Relaxed structures from a DFT study of Hf on Ru's site at the basal ⟨a⟩ edge dislocation in Ru (P63/mmc)

They can include metastable forms and reference structures, such as a clean host or a free molecule. Learned potentials proposed many of the starting structures, and made any amorphous part.

The defect in the dipole's cell (HfRu743), relaxed in PBEsol with the first 498 atoms held:
744
Lattice="41.8698 0 0 0.0729 25.5336 2.3305 0 0 9.3219" pbc="T T T"
Ru 9.901 5.577 0.554
Ru 4.471 1.298 0.74
Ru 15.733 1.311 0.733
Ru 7.262 1.406 0.698
Ru 10.095 1.443 0.69
Ru 12.938 1.419 0.696
Ru 4.173 5.471 0.749
Ru 16.022 5.474 0.738
Ru 7.103 5.578 0.681
Ru 13.245 5.621 0.669
Ru 40.768 1.008 0.784
Ru 1.676 1.15 0.764
Ru 18.534 1.159 0.763
Ru 32.416 4.92 0.789
Ru 26.981 4.971 0.786
Ru 35.134 4.976 0.785
Ru 24.264 5.072 0.781
Ru 37.849 5.077 0.781
Ru 21.541 5.201 0.775
Ru 40.57 5.202 0.775
Ru 1.43 5.335 0.768
Ru 18.815 5.339 0.767
Ru 8.628 3.496 1.405
Ru 11.547 3.532 1.365
Ru 0.19 3.17 1.537
Ru 20.036 3.173 1.536
Ru 2.963 3.311 1.514
Ru 17.249 3.324 1.504
Ru 5.788 3.47 1.456
Ru 14.428 3.473 1.461
Ru 31.063 7.032 1.546
Ru 25.691 7.139 1.548
Ru 28.376 7.061 1.546
Ru 33.751 7.065 1.547
Ru 36.436 7.144 1.549
Ru 36.339 11.405 1.531
Ru 38.963 11.541 1.546
Ru 36.548 2.911 1.566
Ru 22.799 3.031 1.552
Ru 39.3 3.033 1.553
Ru 23.013 7.254 1.551
Ru 39.115 7.257 1.551
Ru 20.35 7.39 1.56
Ru 41.782 7.389 1.557
Ru 2.553 7.53 1.575
Ru 17.712 7.539 1.58
Ru 5.15 7.698 1.622
Ru 15.136 7.723 1.636
Ru 20.576 11.691 1.563
Ru 41.578 11.687 1.561
Ru 2.316 11.837 1.58
Ru 17.971 11.848 1.583
Ru 4.92 11.984 1.602
Ru 15.368 11.998 1.605
Ru 7.533 12.089 1.621
Ru 10.146 12.115 1.636
Ru 12.755 12.094 1.623
Ru 41.43 16 1.55
Ru 2.19 16.139 1.56
Ru 18.112 16.15 1.561
Ru 4.835 16.262 1.568
Ru 7.493 16.35 1.574
Ru 15.468 16.273 1.569
Ru 10.153 16.38 1.577
Ru 12.812 16.356 1.575
Ru 7.663 7.888 1.708
Ru 12.62 7.874 1.74
Ru 10.159 7.818 1.769
Ru 11.422 5.6 2.842
Ru 8.68 5.588 2.918
Ru 8.665 1.425 3.028
Ru 11.523 1.447 3.008
Ru 14.332 1.374 3.049
Ru 5.598 5.536 3.048
Ru 39.378 0.937 3.123
Ru 0.287 1.079 3.105
Ru 19.927 1.083 3.104
Ru 3.072 1.224 3.084
Ru 17.135 1.235 3.081
Ru 5.876 1.366 3.051
Ru 33.775 4.941 3.117
Ru 25.622 5.018 3.114
Ru 36.492 5.023 3.114
Ru 22.904 5.135 3.109
Ru 39.209 5.138 3.109
Ru 0.062 5.268 3.103
Ru 20.179 5.269 3.102
Ru 2.804 5.402 3.094
Ru 17.424 5.408 3.087
Ru 14.637 5.551 3.055
Ru 28.409 9.181 3.082
Ru 31.069 9.156 3.08
Ru 33.728 9.185 3.083
Ru 25.753 9.265 3.088
Ru 36.386 9.271 3.089
Ru 23.11 9.389 3.096
Ru 39.031 9.393 3.096
Ru 20.483 9.535 3.108
Ru 41.662 9.532 3.106
Ru 2.405 9.682 3.123
Ru 17.877 9.694 3.126
Ru 38.906 13.695 3.076
Ru 20.646 13.848 3.094
Ru 41.514 13.845 3.095
Ru 2.259 13.991 3.11
Ru 18.035 14.002 3.112
Ru 4.883 14.128 3.126
Ru 15.413 14.139 3.127
Ru 7.516 14.218 3.138
Ru 12.781 14.225 3.141
Ru 10.149 14.255 3.145
Ru 41.309 18.143 3.099
Ru 2.106 18.274 3.105
Ru 18.208 18.285 3.106
Ru 4.784 18.389 3.108
Ru 15.529 18.399 3.109
Ru 7.47 18.469 3.11
Ru 10.157 18.503 3.111
Ru 12.845 18.476 3.11
Ru 41.029 22.362 3.119
Ru 1.918 22.499 3.104
Ru 18.419 22.509 3.104
Ru 4.67 22.621 3.091
Ru 15.664 22.633 3.09
Ru 7.418 22.709 3.08
Ru 10.166 22.745 3.076
Ru 12.916 22.717 3.08
Ru 4.992 9.849 3.151
Ru 15.295 9.866 3.158
Ru 7.577 9.971 3.202
Ru 10.145 9.992 3.228
Ru 12.716 9.982 3.209
Ru 10.095 3.496 3.707
Ru 12.965 3.523 3.729
Ru 4.374 3.387 3.818
Ru 15.847 3.402 3.819
Ru 7.219 3.535 3.766
Ru 6.004 24.78 3.836
Ru 14.339 24.794 3.835
Ru 8.776 24.852 3.818
Ru 11.563 24.857 3.816
Ru 37.924 2.969 3.89
Ru 21.42 3.101 3.875
Ru 40.679 3.101 3.876
Ru 1.574 3.241 3.858
Ru 18.645 3.248 3.851
Ru 29.719 7.038 3.877
Ru 32.407 7.041 3.877
Ru 27.032 7.095 3.877
Ru 35.094 7.098 3.878
Ru 24.351 7.192 3.88
Ru 37.776 7.198 3.88
Ru 21.679 7.32 3.885
Ru 40.451 7.322 3.884
Ru 1.236 7.458 3.894
Ru 19.028 7.463 3.896
Ru 3.858 7.61 3.922
Ru 16.419 7.627 3.931
Ru 37.652 11.47 3.869
Ru 21.881 11.614 3.884
Ru 40.271 11.614 3.884
Ru 1.012 11.762 3.901
Ru 19.273 11.769 3.903
Ru 3.618 11.914 3.922
Ru 16.671 11.926 3.925
Ru 6.225 12.043 3.942
Ru 14.065 12.057 3.946
Ru 40.121 15.926 3.873
Ru 0.873 16.07 3.886
Ru 19.427 16.079 3.886
Ru 3.511 16.205 3.895
Ru 16.792 16.215 3.895
Ru 6.163 16.311 3.901
Ru 14.141 16.321 3.902
Ru 8.823 16.374 3.906
Ru 11.482 16.376 3.906
Ru 0.649 20.329 3.881
Ru 3.369 20.455 3.876
Ru 16.955 20.466 3.876
Ru 6.086 20.557 3.871
Ru 8.803 20.618 3.868
Ru 11.521 20.618 3.868
Ru 14.239 20.567 3.871
Ru 39.541 24.381 3.892
Ru 0.451 24.524 3.873
Ru 19.899 24.53 3.872
Ru 3.228 24.663 3.855
Ru 17.116 24.674 3.852
Ru 6.408 7.809 3.983
Ru 13.884 7.835 4.021
Ru 8.841 12.116 3.961
Ru 11.449 12.112 3.962
Ru 8.9 7.882 4.086
Ru 11.399 7.853 4.086
Ru 10.269 5.571 5.209
Ru 13.051 5.58 5.301
Ru 40.768 1.008 5.445
Ru 1.677 1.151 5.426
Ru 18.533 1.158 5.423
Ru 4.471 1.296 5.399
Ru 15.732 1.314 5.398
Ru 7.263 1.408 5.362
Ru 10.099 1.441 5.35
Ru 12.938 1.415 5.354
Ru 32.417 4.917 5.449
Ru 26.981 4.971 5.446
Ru 35.133 4.976 5.447
Ru 24.264 5.072 5.442
Ru 37.85 5.078 5.442
Ru 21.542 5.2 5.436
Ru 40.57 5.203 5.437
Ru 1.424 5.335 5.429
Ru 18.805 5.34 5.428
Ru 4.2 5.466 5.408
Ru 16.055 5.485 5.403
Ru 6.974 5.611 5.356
Ru 27.08 9.217 5.416
Ru 29.738 9.161 5.411
Ru 32.398 9.161 5.412
Ru 35.058 9.222 5.416
Ru 24.429 9.324 5.422
Ru 37.711 9.328 5.423
Ru 21.794 9.461 5.431
Ru 40.349 9.462 5.431
Ru 1.101 9.605 5.444
Ru 19.177 9.613 5.447
Ru 40.21 13.77 5.416
Ru 0.951 13.918 5.433
Ru 19.341 13.926 5.434
Ru 3.57 14.062 5.449
Ru 0.77 18.21 5.434
Ru 3.444 18.335 5.437
Ru 16.87 18.346 5.438
Ru 6.126 18.435 5.439
Ru 14.188 18.442 5.44
Ru 8.813 18.493 5.441
Ru 11.502 18.498 5.441
Ru 0.54 22.431 5.442
Ru 3.295 22.563 5.428
Ru 17.041 22.574 5.428
Ru 6.044 22.671 5.416
Ru 8.793 22.734 5.408
Ru 11.54 22.739 5.406
Ru 14.29 22.681 5.415
Ru 3.703 9.761 5.466
Ru 16.585 9.782 5.469
Ru 6.28 9.925 5.505
Ru 14.003 9.938 5.516
Ru 16.725 14.076 5.45
Ru 6.198 14.183 5.463
Ru 8.833 14.246 5.474
Ru 14.098 14.19 5.466
Ru 11.465 14.251 5.474
Ru 8.864 9.995 5.552
Ru 11.425 9.997 5.553
Ru 8.654 3.524 6.037
Ru 5.778 3.46 6.131
Ru 11.563 3.492 6.06
Ru 14.411 3.491 6.104
Ru 10.173 24.868 6.145
Ru 36.549 2.911 6.227
Ru 22.8 3.03 6.213
Ru 39.301 3.033 6.214
Ru 0.189 3.17 6.199
Ru 20.034 3.174 6.195
Ru 2.968 3.313 6.171
Ru 17.253 3.323 6.17
Ru 31.063 7.032 6.207
Ru 25.691 7.139 6.209
Ru 28.375 7.061 6.207
Ru 33.75 7.065 6.208
Ru 36.436 7.144 6.209
Ru 23.013 7.254 6.212
Ru 39.115 7.258 6.212
Ru 20.35 7.39 6.219
Ru 41.782 7.389 6.219
Ru 2.556 7.528 6.234
Ru 17.717 7.541 6.242
Ru 36.338 11.404 6.192
Ru 38.963 11.541 6.207
Ru 20.576 11.691 6.224
Ru 41.578 11.687 6.222
Ru 2.316 11.837 6.241
Ru 17.971 11.849 6.244
Ru 41.43 15.999 6.211
Ru 2.19 16.139 6.221
Ru 18.112 16.15 6.222
Ru 4.835 16.262 6.229
Ru 7.493 16.349 6.235
Ru 15.468 16.273 6.23
Ru 10.152 16.38 6.238
Ru 12.812 16.356 6.235
Ru 41.158 20.264 6.215
Ru 2.01 20.394 6.209
Ru 18.316 20.404 6.209
Ru 4.727 20.509 6.204
Ru 15.597 20.52 6.204
Ru 7.445 20.594 6.2
Ru 10.162 20.626 6.198
Ru 12.879 20.6 6.2
Ru 40.931 24.453 6.213
Ru 1.84 24.595 6.194
Ru 18.507 24.604 6.193
Ru 4.617 24.726 6.174
Ru 15.727 24.736 6.174
Ru 7.388 24.823 6.159
Ru 12.949 24.831 6.153
Ru 5.148 7.696 6.282
Ru 15.139 7.734 6.302
Ru 4.92 11.984 6.263
Ru 15.369 11.998 6.266
Ru 7.533 12.088 6.28
Ru 10.145 12.115 6.297
Ru 12.755 12.094 6.286
Ru 10.139 7.82 6.431
Ru 7.669 7.877 6.381
Ru 12.633 7.89 6.387
Ru 8.727 5.606 7.514
Ru 11.46 5.591 7.553
Ru 3.073 1.223 7.745
Ru 17.135 1.237 7.741
Ru 5.872 1.363 7.715
Ru 8.673 1.441 7.674
Ru 11.529 1.432 7.689
Ru 14.325 1.382 7.705
Ru 5.578 5.539 7.727
Ru 14.614 5.551 7.693
Ru 28.409 9.181 7.743
Ru 31.068 9.156 7.74
Ru 33.728 9.184 7.744
Ru 25.753 9.266 7.749
Ru 38.906 13.695 7.737
Ru 7.418 22.709 7.742
Ru 10.167 22.744 7.737
Ru 12.915 22.716 7.74
Ru 39.378 0.937 7.785
Ru 0.286 1.079 7.766
Ru 19.926 1.083 7.765
Ru 33.775 4.941 7.779
Ru 25.622 5.018 7.775
Ru 36.492 5.023 7.775
Ru 22.904 5.135 7.77
Ru 39.209 5.138 7.77
Ru 0.06 5.268 7.764
Ru 20.178 5.269 7.763
Ru 2.807 5.401 7.752
Ru 17.427 5.41 7.752
Ru 36.386 9.271 7.75
Ru 23.109 9.389 7.757
Ru 39.031 9.393 7.757
Ru 20.483 9.535 7.768
Ru 41.662 9.532 7.768
Ru 2.405 9.682 7.783
Ru 17.878 9.694 7.788
Ru 4.992 9.846 7.812
Ru 15.296 9.871 7.82
Ru 20.646 13.849 7.755
Ru 41.515 13.844 7.756
Ru 2.259 13.991 7.771
Ru 18.035 14.002 7.772
Ru 4.883 14.127 7.786
Ru 15.413 14.14 7.789
Ru 7.516 14.219 7.8
Ru 12.781 14.225 7.801
Ru 10.149 14.255 7.806
Ru 41.309 18.143 7.761
Ru 2.105 18.275 7.767
Ru 18.207 18.285 7.767
Ru 4.785 18.389 7.769
Ru 15.53 18.399 7.77
Ru 7.469 18.47 7.771
Ru 10.158 18.503 7.772
Ru 12.845 18.476 7.771
Ru 41.028 22.362 7.781
Ru 1.919 22.499 7.765
Ru 18.419 22.508 7.765
Ru 4.671 22.622 7.751
Ru 15.664 22.633 7.752
Ru 7.572 9.978 7.861
Ru 10.147 9.992 7.889
Ru 12.711 9.979 7.872
Ru 7.233 3.523 8.403
Ru 10.09 3.501 8.373
Ru 12.978 3.547 8.415
Ru 21.419 3.101 8.536
Ru 40.678 3.101 8.538
Ru 1.576 3.241 8.517
Ru 18.647 3.249 8.515
Ru 4.365 3.387 8.488
Ru 15.836 3.402 8.469
Ru 29.719 7.039 8.538
Ru 32.407 7.04 8.538
Ru 27.032 7.094 8.539
Ru 35.094 7.1 8.539
Ru 24.351 7.193 8.541
Ru 37.776 7.197 8.541
Ru 21.679 7.32 8.545
Ru 40.451 7.322 8.545
Ru 37.652 11.469 8.53
Ru 21.881 11.613 8.545
Ru 40.271 11.614 8.545
Ru 40.12 15.926 8.534
Ru 0.873 16.071 8.547
Ru 19.428 16.078 8.547
Ru 0.649 20.33 8.542
Ru 3.37 20.455 8.537
Ru 16.956 20.466 8.537
Ru 6.086 20.557 8.532
Ru 8.803 20.615 8.529
Ru 11.521 20.622 8.529
Ru 14.238 20.566 8.532
Ru 0.45 24.524 8.534
Ru 19.899 24.531 8.533
Ru 3.229 24.663 8.515
Ru 17.116 24.675 8.513
Ru 6.003 24.781 8.498
Ru 8.778 24.85 8.479
Ru 14.338 24.793 8.495
Ru 11.565 24.858 8.479
Ru 37.923 2.969 8.551
Ru 1.237 7.458 8.554
Ru 19.03 7.463 8.559
Ru 3.858 7.607 8.583
Ru 16.42 7.631 8.595
Ru 1.012 11.762 8.562
Ru 19.273 11.769 8.564
Ru 3.618 11.912 8.583
Ru 16.671 11.928 8.587
Ru 6.224 12.047 8.604
Ru 8.841 12.112 8.62
Ru 11.449 12.118 8.625
Ru 14.064 12.053 8.607
Ru 3.511 16.204 8.556
Ru 16.792 16.216 8.557
Ru 6.163 16.312 8.562
Ru 14.141 16.32 8.564
Ru 8.823 16.373 8.567
Ru 11.483 16.377 8.567
Ru 39.541 24.382 8.554
Ru 6.411 7.811 8.66
Ru 13.888 7.837 8.66
Ru 8.905 7.877 8.739
Ru 11.405 7.865 8.753
Ru 27.08 9.218 10.076
Ru 29.738 9.159 10.072
Ru 32.398 9.162 10.073
Ru 35.058 9.221 10.077
Ru 24.429 9.323 10.083
Ru 37.71 9.328 10.084
Ru 21.794 9.461 10.093
Ru 40.349 9.461 10.092
Ru 1.102 9.605 10.105
Ru 19.177 9.613 10.107
Ru 3.701 9.763 10.126
Ru 16.581 9.779 10.133
Ru 40.21 13.77 10.077
Ru 0.951 13.918 10.094
Ru 19.341 13.926 10.095
Ru 3.57 14.063 10.11
Ru 16.725 14.075 10.112
Ru 6.198 14.181 10.124
Ru 8.833 14.248 10.134
Ru 11.465 14.249 10.136
Ru 14.098 14.192 10.126
Ru 0.77 18.21 10.094
Ru 3.444 18.335 10.098
Ru 16.87 18.346 10.099
Ru 6.126 18.434 10.101
Ru 14.188 18.444 10.101
Ru 8.813 18.495 10.102
Ru 11.502 18.497 10.102
Ru 0.54 22.431 10.102
Ru 3.295 22.563 10.089
Ru 17.041 22.575 10.089
Ru 6.044 22.671 10.077
Ru 8.793 22.735 10.068
Ru 11.541 22.739 10.069
Ru 14.289 22.68 10.076
Ru 6.283 9.923 10.167
Ru 14.004 9.938 10.177
Ru 8.863 10.001 10.21
Ru 11.424 9.991 10.218
Ru 4.617 24.724 10.837
Ru 15.725 24.739 10.833
Ru 7.392 24.823 10.816
Ru 12.953 24.833 10.817
Ru 10.167 24.869 10.807
Ru 41.159 20.264 10.876
Ru 2.01 20.394 10.87
Ru 18.316 20.404 10.87
Ru 4.728 20.509 10.865
Ru 15.597 20.52 10.865
Ru 7.445 20.593 10.861
Ru 10.162 20.626 10.859
Ru 12.88 20.6 10.861
Ru 40.932 24.453 10.874
Ru 1.84 24.595 10.855
Ru 18.506 24.604 10.854
Ru 29.664 0.646 0.818
Ru 26.894 0.726 0.811
Ru 32.448 0.675 0.819
Ru 35.225 0.763 0.81
Ru 24.104 0.864 0.798
Ru 37.999 0.878 0.798
Ru 21.319 1.011 0.782
Ru 29.698 4.912 0.783
Ru 28.435 11.302 1.522
Ru 31.072 11.271 1.519
Ru 33.709 11.31 1.526
Ru 25.803 11.393 1.534
Ru 23.184 11.536 1.548
Ru 28.486 15.53 1.477
Ru 31.065 15.501 1.468
Ru 33.638 15.564 1.494
Ru 25.914 15.666 1.511
Ru 36.214 15.708 1.523
Ru 23.335 15.844 1.539
Ru 38.81 15.854 1.539
Ru 28.31 2.805 1.569
Ru 31.052 2.78 1.57
Ru 33.8 2.826 1.568
Ru 25.561 2.899 1.561
Ru 20.733 16.004 1.552
Ru 28.454 13.421 3.049
Ru 31.071 13.393 3.042
Ru 28.564 17.593 2.999
Ru 31.017 17.603 2.958
Ru 33.518 17.679 3.008
Ru 26.064 17.818 3.031
Ru 28.285 0.678 3.148
Ru 33.839 0.717 3.144
Ru 25.499 0.792 3.135
Ru 36.612 0.819 3.135
Ru 22.712 0.938 3.12
Ru 28.342 4.932 3.115
Ru 31.056 4.904 3.116
Ru 33.689 13.445 3.052
Ru 25.842 13.531 3.059
Ru 36.297 13.557 3.064
Ru 23.246 13.69 3.079
Ru 36.05 17.862 3.066
Ru 23.492 17.999 3.085
Ru 38.662 18.003 3.089
Ru 20.865 18.149 3.098
Ru 23.951 22.221 3.136
Ru 38.278 22.228 3.132
Ru 21.177 22.369 3.117
Ru 31.054 0.65 3.152
Ru 32.655 21.994 3.194
Ru 26.789 22.052 3.176
Ru 35.495 22.099 3.165
Ru 29.709 21.958 3.278
Ru 29.782 15.493 3.803
Ru 32.349 15.514 3.805
Ru 27.196 15.57 3.823
Ru 34.927 15.629 3.844
Ru 26.937 2.845 3.895
Ru 29.682 2.783 3.902
Ru 32.426 2.796 3.901
Ru 35.176 2.868 3.896
Ru 24.183 2.962 3.886
Ru 27.118 11.337 3.858
Ru 29.753 11.277 3.853
Ru 32.39 11.284 3.853
Ru 35.025 11.355 3.861
Ru 24.492 11.46 3.871
Ru 24.626 15.757 3.86
Ru 37.511 15.781 3.863
Ru 22.037 15.926 3.876
Ru 34.272 19.966 3.95
Ru 25.146 20.062 3.903
Ru 37.08 20.07 3.901
Ru 22.39 20.202 3.889
Ru 39.806 20.195 3.889
Ru 19.672 20.339 3.882
Ru 28.297 24.088 3.94
Ru 31.159 24.077 3.929
Ru 33.977 24.132 3.924
Ru 25.487 24.222 3.904
Ru 36.773 24.256 3.906
Ru 22.682 24.384 3.887
Ru 27.879 19.865 3.991
Ru 31.517 19.868 4.069
Ru 32.272 17.61 5.289
Ru 27.307 17.677 5.326
Ru 29.777 17.676 5.266
Ru 21.318 1.011 5.443
Ru 29.699 4.91 5.446
Ru 29.763 13.401 5.376
Ru 32.38 13.412 5.379
Ru 27.146 13.468 5.387
Ru 34.993 13.496 5.389
Ru 24.543 13.607 5.4
Ru 37.599 13.626 5.403
Ru 21.945 13.769 5.417
Ru 34.772 17.769 5.369
Ru 24.784 17.913 5.397
Ru 37.353 17.935 5.409
Ru 22.18 18.077 5.423
Ru 39.982 18.071 5.428
Ru 19.536 18.218 5.433
Ru 19.794 22.441 5.44
Ru 26.89 0.728 5.465
Ru 29.668 0.654 5.479
Ru 32.446 0.678 5.48
Ru 35.226 0.768 5.468
Ru 24.105 0.865 5.457
Ru 38 0.878 5.459
Ru 31.216 21.984 5.541
Ru 34.084 22.042 5.519
Ru 25.354 22.145 5.48
Ru 36.892 22.164 5.474
Ru 22.563 22.295 5.457
Ru 39.659 22.294 5.455
Ru 28.263 21.925 5.552
Ru 28.491 15.536 6.131
Ru 31.06 15.509 6.124
Ru 28.309 2.806 6.23
Ru 31.053 2.78 6.233
Ru 33.8 2.827 6.23
Ru 25.561 2.901 6.221
Ru 28.435 11.303 6.185
Ru 31.071 11.273 6.181
Ru 33.708 11.314 6.187
Ru 25.803 11.395 6.196
Ru 23.184 11.536 6.209
Ru 33.638 15.561 6.161
Ru 25.908 15.66 6.181
Ru 36.217 15.705 6.184
Ru 23.335 15.844 6.198
Ru 38.81 15.854 6.201
Ru 20.732 16.004 6.213
Ru 35.709 20.009 6.243
Ru 23.769 20.133 6.223
Ru 38.44 20.133 6.224
Ru 21.027 20.272 6.215
Ru 26.906 24.136 6.243
Ru 35.38 24.195 6.244
Ru 24.08 24.307 6.226
Ru 38.162 24.321 6.228
Ru 21.29 24.458 6.209
Ru 26.502 19.973 6.259
Ru 32.769 19.957 6.324
Ru 29.725 24.04 6.279
Ru 32.572 24.097 6.26
Ru 30.007 19.894 6.437
Ru 28.579 17.646 7.593
Ru 31.01 17.631 7.604
Ru 28.453 13.429 7.708
Ru 31.072 13.403 7.703
Ru 33.687 13.443 7.715
Ru 25.845 13.537 7.724
Ru 36.296 13.56 7.726
Ru 23.246 13.689 7.739
Ru 33.517 17.683 7.665
Ru 26.06 17.818 7.711
Ru 36.05 17.865 7.726
Ru 23.495 17.999 7.744
Ru 31.055 0.648 7.811
Ru 28.282 0.675 7.805
Ru 33.841 0.721 7.806
Ru 25.494 0.798 7.795
Ru 36.613 0.82 7.796
Ru 22.711 0.939 7.781
Ru 28.343 4.931 7.776
Ru 31.055 4.907 7.778
Ru 38.661 18.003 7.751
Ru 20.863 18.149 7.759
Ru 26.771 22.061 7.828
Ru 35.498 22.1 7.819
Ru 23.956 22.222 7.8
Ru 38.278 22.229 7.794
Ru 21.175 22.369 7.777
Ru 29.714 21.921 7.941
Ru 32.665 22.032 7.872
Ru 29.775 15.504 8.447
Ru 24.182 2.963 8.548
Ru 27.118 11.339 8.519
Ru 29.753 11.28 8.511
Ru 32.39 11.283 8.513
Ru 35.024 11.357 8.521
Ru 24.492 11.461 8.532
Ru 32.35 15.52 8.475
Ru 27.202 15.596 8.487
Ru 34.924 15.636 8.505
Ru 24.629 15.759 8.522
Ru 37.51 15.78 8.525
Ru 22.038 15.926 8.537
Ru 22.388 20.202 8.548
Ru 19.672 20.339 8.543
Ru 22.682 24.385 8.548
Ru 26.937 2.847 8.557
Ru 29.682 2.773 8.563
Ru 32.425 2.797 8.563
Ru 35.177 2.868 8.558
Ru 27.89 19.871 8.575
Ru 34.278 19.972 8.592
Ru 25.151 20.064 8.569
Ru 37.082 20.072 8.564
Ru 39.805 20.194 8.55
Ru 28.311 24.097 8.578
Ru 31.135 24.061 8.593
Ru 25.482 24.232 8.564
Ru 33.988 24.152 8.584
Ru 36.772 24.258 8.566
Ru 31.525 19.877 8.665
Ru 29.794 17.594 9.881
Ru 29.764 13.397 10.035
Ru 32.38 13.412 10.04
Ru 27.148 13.47 10.045
Ru 34.993 13.496 10.05
Ru 27.328 17.711 10.018
Ru 32.247 17.651 9.967
Ru 34.77 17.78 10.024
Ru 24.545 13.607 10.061
Ru 37.598 13.627 10.064
Ru 21.946 13.769 10.078
Ru 24.79 17.914 10.054
Ru 37.35 17.937 10.072
Ru 22.18 18.076 10.083
Ru 39.981 18.071 10.088
Ru 19.537 18.218 10.095
Ru 25.364 22.15 10.146
Ru 36.897 22.164 10.137
Ru 22.556 22.296 10.116
Ru 39.659 22.295 10.115
Ru 19.796 22.44 10.102
Ru 28.169 22.01 10.168
Ru 31.269 21.993 10.208
Ru 34.088 22.057 10.171
Ru 26.525 19.984 10.921
Ru 35.689 20.019 10.903
Ru 23.76 20.132 10.882
Ru 38.447 20.132 10.885
Ru 21.031 20.271 10.876
Ru 29.724 24.025 10.936
Ru 32.584 24.111 10.93
Ru 26.888 24.166 10.916
Ru 35.383 24.198 10.907
Ru 24.077 24.308 10.885
Ru 38.163 24.32 10.889
Ru 21.289 24.459 10.87
Hf 29.687 19.91 11.04
Ru 32.94 19.906 10.982
